Relaxed point defects in Ca3S2As2Ga2 (R-3m)

Each is one defect in a periodic cell, named by the atoms that it adds and removes. Nearby atoms may have rearranged, and its site needn't be the most stable one. Unless it was free, the lattice is the bulk crystal's, which may come from another functional.

One S vacancy (As14Ca21Ga14S13, charge +1, atomic moments summing to 0.2 μB), loosely relaxed in r2SCAN:
62
Lattice="-10.0057 3.4661 0 -2.0011 10.3982 0 -2.0011 -1.1554 -14.9067" pbc="T T T"
S -5.989 1.133 -13.257
S -12.024 4.603 -13.252
S -7.995 4.649 -13.259
S -4.017 4.65 -13.255
S -9.981 8.087 -13.255
S -12.038 11.55 -13.259
Ca -10.009 3.459 -11.609
Ca -6.009 3.48 -11.612
Ca -12.007 6.938 -11.607
Ca -9.993 10.405 -11.612
Ca -4.001 0.077 -11.545
Ca -8.065 6.902 -11.547
Ca -3.941 6.904 -11.547
As -8.007 2.314 -9.696
As -4.012 2.328 -9.675
As -10.02 5.769 -9.674
As -6.003 5.792 -9.702
As -11.996 9.244 -9.675
As -7.994 9.239 -9.7
As -4.017 9.239 -9.701
Ga -6.025 1.149 -8.669
Ga -2.029 1.143 -8.664
Ga -8.012 4.611 -8.67
Ga -4.012 4.629 -8.664
Ga -10.005 8.079 -8.664
Ga -6.013 8.078 -8.666
Ga -12.012 11.556 -8.669
Ga -2.006 1.155 -6.24
Ga -7.999 4.632 -6.243
Ga -4.002 4.634 -6.238
Ga -9.991 8.096 -6.239
Ga -5.993 8.09 -6.242
Ga -12.008 11.567 -6.242
Ga -8.003 11.554 -6.242
As -10.013 3.471 -5.233
As -6.01 3.462 -5.237
As -2.005 3.464 -5.245
As -8.006 6.93 -5.229
As -4.003 6.934 -5.224
As -10.016 10.399 -5.233
As -6.014 10.39 -5.226
Ca -4.01 2.304 -3.324
Ca -10.015 5.78 -3.312
Ca -6.01 5.777 -3.319
Ca -2.004 5.772 -3.312
Ca -8.022 9.234 -3.31
Ca -4.01 9.242 -3.307
Ca -10.021 12.705 -3.322
S -8.002 4.623 -1.662
S -4.008 4.608 -1.664
S -10.015 8.088 -1.655
S -8.02 11.56 -1.663
S -2.01 1.14 -1.635
S -5.995 8.097 -1.634
S -2.023 8.098 -1.633
Ca -9.96 3.499 -0.052
Ca -4.006 6.869 -0.055
Ca -6.063 10.43 -0.052
Ca -6.008 3.466 -0.001
Ca -1.998 3.46 -0.005
Ca -8.009 6.941 -0.011
Ca -10.021 10.396 -0.008
